Relaxed structures from a DFT study of W at the Σ9 (221)[1-10] symmetric tilt grain boundary in bcc Mo

They can include metastable forms and reference structures, such as a clean host or a free molecule. Learned potentials proposed many of the starting structures, and made any amorphous part.

A slab (Mo143W), relaxed in r2SCAN with the first 21 atoms held:
144
Lattice="6.6838 6.6838 0 -6.6838 6.6838 0 0 0 37.46" pbc="T T F"
Mo -2.228 5.254 17.166
Mo 2.228 5.254 17.166
Mo 0 11.938 17.166
Mo -4.456 6.879 17.912
Mo 0 6.879 17.912
Mo 4.456 6.879 17.912
Mo 0 1.674 18.195
Mo -2.228 8.359 18.195
Mo 2.228 8.358 18.195
Mo 0 4.345 19.529
Mo -2.228 5.859 19.489
Mo 2.228 5.86 19.489
Mo -2.228 11.029 19.529
Mo 2.228 11.029 19.529
Mo 0 12.543 19.489
Mo -2.228 2.831 19.951
Mo 2.228 2.831 19.951
Mo 0 9.515 19.951
Mo 0 1.417 20.765
Mo -2.228 8.102 20.765
Mo 2.228 8.101 20.765
Mo 0 0.928 6.493
Mo -2.228 7.612 6.493
Mo 2.228 7.612 6.493
Mo -2.228 2.349 6.951
Mo 2.228 2.349 6.951
Mo 0 9.033 6.951
Mo 0 3.863 7.424
Mo -2.228 10.547 7.424
Mo 2.228 10.547 7.424
Mo -2.228 5.329 7.859
Mo 2.228 5.329 7.859
Mo 0 12.013 7.859
Mo -4.456 6.791 8.298
Mo 0 6.791 8.299
Mo 4.456 6.791 8.298
Mo 0 1.587 8.868
Mo -2.228 8.271 8.868
Mo 2.228 8.271 8.868
Mo -2.228 3.065 9.406
Mo 2.228 3.065 9.406
Mo 0 9.748 9.406
Mo -4.456 4.556 9.911
Mo 0 4.556 9.911
Mo 4.456 4.556 9.911
Mo -2.228 6.049 10.45
Mo 2.228 6.049 10.45
Mo 0 12.732 10.45
Mo -4.456 7.538 10.977
Mo 0 7.538 10.977
Mo 4.456 7.538 10.977
Mo 0 2.343 11.538
Mo -2.228 9.027 11.538
Mo 2.228 9.027 11.538
Mo -2.228 3.832 12.051
Mo 2.228 3.832 12.051
Mo 0 10.516 12.051
Mo -4.456 5.325 12.559
Mo 0 5.325 12.559
Mo 4.456 5.325 12.559
Mo 0 0.122 13.098
Mo -2.228 6.806 13.098
Mo 2.228 6.806 13.098
Mo -4.456 8.283 13.627
Mo 0 8.283 13.627
Mo 4.456 8.283 13.627
Mo 0 3.093 14.129
Mo -2.228 9.777 14.129
Mo 2.228 9.777 14.129
Mo -2.228 4.567 14.645
Mo 2.228 4.567 14.645
Mo 0 11.251 14.645
Mo -4.456 6.059 15.197
Mo 0 6.059 15.197
Mo 4.456 6.059 15.197
Mo 0 0.858 15.712
Mo -2.228 7.542 15.712
Mo 2.228 7.541 15.712
Mo -2.228 2.338 16.265
Mo 2.228 2.338 16.265
Mo 0 9.022 16.265
Mo 0 3.827 16.748
Mo -2.228 10.511 16.748
Mo 2.228 10.511 16.748
Mo -4.456 6.59 21.269
Mo 0 6.591 21.27
Mo 4.455 6.59 21.269
Mo -2.229 5.025 21.813
Mo 2.227 5.025 21.813
Mo -0.001 11.708 21.812
Mo -0.001 3.574 22.231
Mo -2.229 10.258 22.231
Mo 2.227 10.257 22.231
Mo -4.457 8.778 22.796
Mo -0.001 8.777 22.796
Mo 4.455 8.777 22.796
Mo -0.001 0.63 23.347
Mo -2.229 7.312 23.349
Mo 2.227 7.312 23.349
Mo -4.458 5.81 23.847
Mo -0.001 5.809 23.848
Mo 4.455 5.81 23.847
Mo -2.229 4.325 24.364
Mo 2.226 4.325 24.364
Mo -0.001 11.008 24.362
Mo -0.001 2.846 24.899
Mo -2.23 9.531 24.899
Mo 2.227 9.531 24.899
Mo -4.456 8.041 25.413
Mo -0.001 8.04 25.414
Mo 4.453 8.041 25.413
Mo -2.229 6.548 25.932
Mo 2.226 6.548 25.932
Mo -0.002 13.232 25.933
Mo -4.457 5.06 26.487
Mo -0.002 5.059 26.489
Mo 4.453 5.06 26.487
Mo -2.229 3.568 27.02
Mo 2.225 3.568 27.02
Mo -0.002 10.251 27.015
Mo -0.002 2.08 27.552
Mo -2.229 8.763 27.552
Mo 2.225 8.763 27.552
Mo -4.457 7.272 28.06
Mo -0.002 7.269 28.062
Mo 4.453 7.272 28.06
Mo -2.23 5.794 28.599
Mo 2.225 5.794 28.599
W -0.002 12.478 28.588
Mo -0.002 4.313 29.17
Mo -2.23 10.996 29.165
Mo 2.225 10.996 29.165
Mo -2.231 2.853 29.607
Mo 2.226 2.853 29.608
Mo -0.002 9.543 29.609
Mo -0.003 1.382 30.047
Mo -2.229 8.071 30.045
Mo 2.224 8.071 30.045
Mo -4.464 6.555 30.512
Mo -0.002 6.563 30.514
Mo 4.459 6.555 30.512
Mo -2.233 5.135 30.971
Mo 2.228 5.135 30.971
Mo -0.003 11.805 30.991

A slab (Mo143W), relaxed in r2SCAN with the first 21 atoms held:
144
Lattice="6.6838 6.6838 0 -6.6838 6.6838 0 0 0 37.46" pbc="T T F"
Mo -2.228 5.254 17.166
Mo 2.228 5.254 17.166
Mo 0 11.938 17.166
Mo -4.456 6.879 17.912
Mo 0 6.879 17.912
Mo 4.456 6.879 17.912
Mo 0 1.674 18.195
Mo -2.228 8.359 18.195
Mo 2.228 8.358 18.195
Mo 0 4.345 19.529
Mo -2.228 5.859 19.489
Mo 2.228 5.86 19.489
Mo -2.228 11.029 19.529
Mo 2.228 11.029 19.529
Mo 0 12.543 19.489
Mo -2.228 2.831 19.951
Mo 2.228 2.831 19.951
Mo 0 9.515 19.951
Mo 0 1.417 20.765
Mo -2.228 8.102 20.765
Mo 2.228 8.101 20.765
Mo 0 0.928 6.494
Mo -2.228 7.611 6.494
Mo 2.228 7.611 6.494
Mo -2.228 2.349 6.952
Mo 2.228 2.349 6.952
Mo 0 9.033 6.952
Mo 0 3.863 7.424
Mo -2.228 10.547 7.424
Mo 2.228 10.547 7.424
Mo -2.228 5.33 7.859
Mo 2.228 5.33 7.859
Mo 0 12.013 7.859
Mo -4.456 6.791 8.299
Mo 0 6.791 8.299
Mo 4.456 6.791 8.299
Mo 0 1.587 8.868
Mo -2.228 8.271 8.868
Mo 2.228 8.271 8.868
Mo -2.228 3.065 9.406
Mo 2.228 3.065 9.406
Mo 0 9.749 9.406
Mo -4.456 4.556 9.911
Mo 0 4.556 9.911
Mo 4.456 4.556 9.911
Mo -2.228 6.049 10.45
Mo 2.228 6.049 10.45
Mo 0 12.732 10.45
Mo -4.456 7.538 10.977
Mo 0 7.538 10.977
Mo 4.456 7.538 10.977
Mo 0 2.344 11.538
Mo -2.228 9.027 11.538
Mo 2.228 9.027 11.538
Mo -2.228 3.832 12.051
Mo 2.228 3.832 12.051
Mo 0 10.516 12.051
Mo -4.456 5.325 12.56
Mo 0 5.325 12.56
Mo 4.456 5.325 12.56
Mo 0 0.122 13.098
Mo -2.228 6.806 13.098
Mo 2.228 6.806 13.098
Mo -4.456 8.283 13.627
Mo 0 8.283 13.627
Mo 4.456 8.283 13.627
Mo 0 3.093 14.129
Mo -2.228 9.777 14.129
Mo 2.228 9.777 14.129
Mo -2.228 4.567 14.645
Mo 2.228 4.567 14.645
Mo 0 11.251 14.645
Mo -4.456 6.059 15.197
Mo 0 6.059 15.197
Mo 4.456 6.059 15.197
Mo 0 0.858 15.712
Mo -2.228 7.542 15.712
Mo 2.228 7.541 15.712
Mo -2.228 2.338 16.265
Mo 2.228 2.338 16.265
Mo 0 9.022 16.265
Mo 0 3.827 16.749
Mo -2.228 10.511 16.748
Mo 2.228 10.511 16.749
Mo -4.456 6.59 21.269
Mo -0.001 6.591 21.269
Mo 4.455 6.59 21.27
Mo -2.229 5.025 21.813
Mo 2.227 5.025 21.813
Mo -0.001 11.709 21.813
Mo -0.001 3.573 22.231
Mo -2.229 10.258 22.231
Mo 2.227 10.257 22.231
Mo -4.457 8.777 22.796
Mo -0.001 8.778 22.795
Mo 4.455 8.777 22.796
Mo -0.002 0.628 23.35
Mo -2.229 7.312 23.349
Mo 2.226 7.312 23.349
Mo -4.457 5.81 23.848
Mo -0.002 5.809 23.846
Mo 4.454 5.81 23.848
Mo -2.23 4.325 24.362
Mo 2.226 4.325 24.362
Mo -0.002 11.008 24.363
Mo -0.002 2.846 24.899
Mo -2.231 9.532 24.899
Mo 2.227 9.532 24.899
Mo -4.459 8.041 25.414
Mo -0.002 8.041 25.413
Mo 4.454 8.041 25.414
Mo -2.23 6.548 25.933
Mo 2.225 6.548 25.933
Mo -0.002 13.232 25.932
Mo -4.459 5.06 26.487
Mo -0.003 5.058 26.484
Mo 4.453 5.06 26.487
Mo -2.231 3.568 27.019
Mo 2.225 3.568 27.019
Mo -0.003 10.252 27.02
Mo -2.233 8.766 27.549
Mo 2.227 8.766 27.549
Mo -0.003 2.081 27.551
Mo -4.46 7.269 28.062
W -0.003 7.27 28.057
Mo 4.454 7.269 28.062
Mo -2.231 5.793 28.598
Mo 2.225 5.793 28.598
Mo -0.003 12.478 28.598
Mo -0.004 4.315 29.17
Mo -2.231 10.995 29.17
Mo 2.224 10.995 29.171
Mo -2.232 2.854 29.608
Mo 2.225 2.854 29.608
Mo -0.004 9.535 29.608
Mo -0.004 1.39 30.043
Mo -2.227 8.068 30.04
Mo 2.22 8.068 30.041
Mo -4.459 6.562 30.514
Mo -0.004 6.553 30.528
Mo 4.452 6.562 30.514
Mo -2.235 5.127 30.972
Mo 2.227 5.127 30.972
Mo -0.005 11.824 30.97

A slab (Mo143W), relaxed in r2SCAN with the first 21 atoms held:
144
Lattice="6.6838 6.6838 0 -6.6838 6.6838 0 0 0 37.46" pbc="T T F"
Mo -2.228 5.254 17.166
Mo 2.228 5.254 17.166
Mo 0 11.938 17.166
Mo -4.456 6.879 17.912
Mo 0 6.879 17.912
Mo 4.456 6.879 17.912
Mo 0 1.674 18.195
Mo -2.228 8.359 18.195
Mo 2.228 8.358 18.195
Mo 0 4.345 19.529
Mo -2.228 5.859 19.489
Mo 2.228 5.86 19.489
Mo -2.228 11.029 19.529
Mo 2.228 11.029 19.529
Mo 0 12.543 19.489
Mo -2.228 2.831 19.951
Mo 2.228 2.831 19.951
Mo 0 9.515 19.951
Mo 0 1.417 20.765
Mo -2.228 8.102 20.765
Mo 2.228 8.101 20.765
Mo 0 0.928 6.494
Mo -2.228 7.612 6.494
Mo 2.228 7.612 6.494
Mo -2.228 2.349 6.952
Mo 2.228 2.349 6.952
Mo 0 9.033 6.952
Mo 0 3.864 7.424
Mo -2.228 10.548 7.424
Mo 2.228 10.548 7.424
Mo -2.228 5.33 7.859
Mo 2.228 5.33 7.859
Mo 0 12.014 7.859
Mo -4.456 6.791 8.299
Mo 0 6.791 8.299
Mo 4.456 6.791 8.299
Mo 0 1.588 8.868
Mo -2.228 8.271 8.868
Mo 2.228 8.271 8.868
Mo -2.228 3.065 9.406
Mo 2.228 3.065 9.406
Mo 0 9.749 9.406
Mo -4.456 4.556 9.911
Mo 0 4.556 9.911
Mo 4.456 4.556 9.911
Mo -2.228 6.049 10.45
Mo 2.228 6.049 10.45
Mo 0 12.733 10.45
Mo -4.456 7.538 10.977
Mo 0 7.538 10.977
Mo 4.456 7.538 10.977
Mo 0 2.344 11.538
Mo -2.228 9.028 11.538
Mo 2.228 9.028 11.538
Mo -2.228 3.833 12.051
Mo 2.228 3.833 12.051
Mo 0 10.516 12.051
Mo -4.456 5.325 12.56
Mo 0 5.325 12.56
Mo 4.456 5.325 12.56
Mo 0 0.123 13.098
Mo -2.228 6.806 13.098
Mo 2.228 6.806 13.098
Mo -4.456 8.284 13.627
Mo 0 8.284 13.627
Mo 4.456 8.284 13.627
Mo 0 3.094 14.129
Mo -2.228 9.777 14.129
Mo 2.228 9.777 14.129
Mo -2.228 4.568 14.645
Mo 2.228 4.568 14.645
Mo 0 11.251 14.645
Mo -4.456 6.059 15.197
Mo 0 6.059 15.197
Mo 4.456 6.059 15.197
Mo 0 0.858 15.712
Mo -2.228 7.542 15.712
Mo 2.228 7.542 15.712
Mo -2.228 2.338 16.265
Mo 2.228 2.338 16.265
Mo 0 9.022 16.265
Mo 0 3.827 16.749
Mo -2.228 10.511 16.748
Mo 2.228 10.511 16.748
Mo -4.456 6.591 21.269
Mo 0 6.591 21.269
Mo 4.455 6.591 21.269
Mo -2.229 5.025 21.813
Mo 2.227 5.025 21.813
Mo -0.001 11.709 21.813
Mo -0.001 3.574 22.231
Mo -2.229 10.258 22.231
Mo 2.227 10.258 22.23
Mo -4.457 8.778 22.796
Mo -0.001 8.778 22.796
Mo 4.455 8.778 22.796
Mo -0.001 0.629 23.349
Mo -2.229 7.313 23.349
Mo 2.227 7.313 23.349
Mo -4.457 5.81 23.848
Mo -0.002 5.81 23.847
Mo 4.454 5.81 23.847
Mo -2.229 4.325 24.362
Mo 2.226 4.325 24.363
Mo -0.002 11.009 24.362
Mo -0.002 2.848 24.899
Mo -2.23 9.532 24.899
Mo 2.226 9.531 24.898
Mo -4.458 8.042 25.413
Mo -0.001 8.042 25.414
Mo 4.453 8.042 25.414
Mo -2.229 6.55 25.93
Mo 2.226 6.548 25.931
Mo -0.003 13.234 25.93
Mo -4.458 5.061 26.485
Mo -0.003 5.061 26.487
Mo 4.454 5.061 26.487
Mo -2.23 3.57 27.018
Mo 2.225 3.57 27.02
Mo -0.003 10.254 27.018
Mo -0.002 2.081 27.55
Mo -2.231 8.765 27.55
Mo 2.225 8.766 27.549
Mo -4.459 7.269 28.06
Mo -0.003 7.269 28.063
Mo 4.453 7.269 28.063
Mo -2.234 5.794 28.595
Mo 2.225 5.796 28.598
Mo 0 12.478 28.595
Mo -0.002 4.316 29.17
Mo -2.231 11 29.17
W 2.225 10.992 29.168
Mo -2.225 2.85 29.607
Mo 2.225 2.859 29.605
Mo -0.008 9.534 29.607
Mo 0.001 1.387 30.042
Mo -2.235 8.071 30.042
Mo 2.225 8.079 30.046
Mo -4.459 6.57 30.524
Mo -0.001 6.561 30.514
Mo 4.451 6.561 30.514
Mo -2.257 5.125 30.965
Mo 2.224 5.14 30.971
Mo 0.023 11.809 30.965

A slab (Mo143W), relaxed in r2SCAN with the first 21 atoms held:
144
Lattice="6.6838 6.6838 0 -6.6838 6.6838 0 0 0 37.46" pbc="T T F"
Mo -2.228 5.254 17.166
Mo 2.228 5.254 17.166
Mo 0 11.938 17.166
Mo -4.456 6.879 17.912
Mo 0 6.879 17.912
Mo 4.456 6.879 17.912
Mo 0 1.674 18.195
Mo -2.228 8.359 18.195
Mo 2.228 8.358 18.195
Mo 0 4.345 19.529
Mo -2.228 5.859 19.489
Mo 2.228 5.86 19.489
Mo -2.228 11.029 19.529
Mo 2.228 11.029 19.529
Mo 0 12.543 19.489
Mo -2.228 2.831 19.951
Mo 2.228 2.831 19.951
Mo 0 9.515 19.951
Mo 0 1.417 20.765
Mo -2.228 8.102 20.765
Mo 2.228 8.101 20.765
Mo 0 0.93 6.493
Mo -2.228 7.614 6.493
Mo 2.228 7.614 6.493
Mo -2.228 2.352 6.951
Mo 2.228 2.352 6.951
Mo 0 9.035 6.951
Mo 0 3.866 7.424
Mo -2.228 10.55 7.423
Mo 2.228 10.55 7.424
Mo -2.228 5.332 7.859
Mo 2.228 5.332 7.859
Mo 0 12.016 7.859
Mo -4.456 6.793 8.298
Mo 0 6.793 8.299
Mo 4.456 6.793 8.298
Mo 0 1.589 8.868
Mo -2.228 8.273 8.868
Mo 2.228 8.273 8.868
Mo -2.228 3.067 9.406
Mo 2.228 3.067 9.406
Mo 0 9.751 9.406
Mo -4.456 4.558 9.911
Mo 0 4.558 9.911
Mo 4.456 4.558 9.911
Mo -2.228 6.051 10.45
Mo 2.228 6.051 10.45
Mo 0 12.735 10.45
Mo -4.456 7.54 10.977
Mo 0 7.54 10.977
Mo 4.456 7.54 10.977
Mo 0 2.345 11.538
Mo -2.228 9.029 11.538
Mo 2.228 9.029 11.538
Mo -2.228 3.834 12.051
Mo 2.228 3.834 12.051
Mo 0 10.518 12.051
Mo -4.456 5.327 12.559
Mo 0 5.327 12.559
Mo 4.456 5.327 12.559
Mo 0 0.124 13.098
Mo -2.228 6.808 13.098
Mo 2.228 6.808 13.098
Mo -4.456 8.285 13.627
Mo 0 8.285 13.627
Mo 4.456 8.285 13.627
Mo 0 3.094 14.129
Mo -2.228 9.778 14.129
Mo 2.228 9.778 14.129
Mo -2.228 4.568 14.645
Mo 2.228 4.568 14.645
Mo 0 11.252 14.645
Mo -4.456 6.06 15.197
Mo 0 6.06 15.197
Mo 4.456 6.06 15.197
Mo 0 0.858 15.712
Mo -2.228 7.542 15.712
Mo 2.228 7.542 15.712
Mo -2.228 2.339 16.265
Mo 2.228 2.339 16.265
Mo 0 9.023 16.265
Mo 0 3.828 16.748
Mo -2.228 10.512 16.748
Mo 2.228 10.511 16.748
Mo -4.456 6.591 21.27
Mo 0 6.59 21.27
Mo 4.456 6.591 21.27
Mo -2.227 5.025 21.813
Mo 2.228 5.025 21.813
Mo 0.001 11.709 21.813
Mo 0.001 3.573 22.231
Mo -2.227 10.258 22.231
Mo 2.229 10.258 22.231
Mo -4.455 8.778 22.796
Mo 0.001 8.778 22.796
Mo 4.457 8.777 22.796
Mo 0.001 0.629 23.349
Mo -2.227 7.313 23.349
Mo 2.229 7.313 23.35
Mo -4.455 5.81 23.847
Mo 0.001 5.81 23.847
Mo 4.456 5.81 23.847
Mo -2.227 4.325 24.363
Mo 2.229 4.325 24.363
Mo 0.001 11.009 24.363
Mo 0.001 2.847 24.899
Mo -2.227 9.532 24.899
Mo 2.229 9.531 24.899
Mo -4.455 8.041 25.414
Mo 0.001 8.041 25.411
Mo 4.457 8.041 25.414
Mo -2.226 6.549 25.932
Mo 2.229 6.549 25.932
Mo 0.001 13.233 25.932
Mo -4.453 5.061 26.485
Mo 0.001 5.059 26.487
Mo 4.455 5.061 26.485
Mo -2.226 3.569 27.019
Mo 2.228 3.569 27.018
Mo 0.001 10.254 27.015
Mo 0.001 2.079 27.553
Mo -2.228 8.765 27.55
Mo 2.23 8.765 27.55
Mo -4.455 7.269 28.063
Mo 0.001 7.273 28.058
Mo 4.457 7.269 28.063
Mo -2.226 5.794 28.597
Mo 2.229 5.795 28.597
Mo 0.001 12.477 28.599
Mo 0.001 4.312 29.169
Mo -2.228 10.995 29.164
Mo 2.23 10.995 29.164
Mo -2.226 2.855 29.607
Mo 2.229 2.855 29.607
W 0.001 9.538 29.6
Mo 0.001 1.388 30.043
Mo -2.228 8.073 30.046
Mo 2.231 8.073 30.046
Mo -4.458 6.557 30.514
Mo 0.001 6.57 30.514
Mo 4.461 6.556 30.514
Mo -2.223 5.135 30.969
Mo 2.226 5.135 30.969
Mo 0.001 11.813 30.977
